Relaxed surfaces of Bi2O2S (I4/mmm)

Miller indices refer to the conventional cell with roughly a = 3.8 Å, c = 11.9 Å. A slab's termination, or an adsorbate's site, needn't be the most stable one. Unless it was free, the lattice is the bulk crystal's, which may come from another functional.

A (001) slab (8 Bi, 8 O and 4 S atoms), relaxed in r2SCAN+rVV10:
20
Lattice="3.8245 0 0 0 7.6491 0 0 0 26.4087" pbc="T T F"
S 0 0 7.608
Bi 1.912 1.722 8.904
Bi 1.912 5.927 8.904
O 1.912 3.825 10.135
O 0 1.875 10.213
O 0 5.774 10.213
O 1.912 0 10.272
Bi 0 3.825 11.37
Bi 0 0 11.608
S 1.912 1.912 13.204
S 1.912 5.737 13.204
Bi 0 3.825 14.801
Bi 0 0 15.039
O 1.912 3.825 16.136
O 0 1.95 16.196
O 0 5.699 16.196
O 1.912 0 16.274
Bi 1.912 2.102 17.505
Bi 1.912 5.547 17.505
S 0 3.825 18.801

A (001) slab with Bi2S2 beyond the crystal's formula (10 Bi, 8 O and 6 S atoms), relaxed in r2SCAN+rVV10:
24
Lattice="3.8245 0 0 0 7.6491 0 0 0 29.834" pbc="T T F"
Bi 1.831 0.095 7.393
S 1.832 1.932 9.101
S 1.832 5.904 9.098
Bi 3.741 3.928 10.628
Bi 3.739 0.099 10.657
O 3.748 2.048 11.927
O 1.831 3.915 11.852
O 3.747 5.798 11.933
O 1.83 0.094 11.984
Bi 1.804 2.05 13.197
Bi 1.802 5.866 13.208
S 0 0 14.917
S 0 3.825 14.917
Bi 2.022 1.783 16.626
Bi 2.02 5.599 16.637
O 0.077 1.852 17.901
O 0.077 5.601 17.907
O 1.994 7.556 17.85
O 1.994 3.735 17.982
Bi 0.083 3.722 19.206
Bi 0.085 7.55 19.177
S 1.993 1.745 20.736
S 1.993 5.717 20.733
Bi 1.994 7.554 22.441
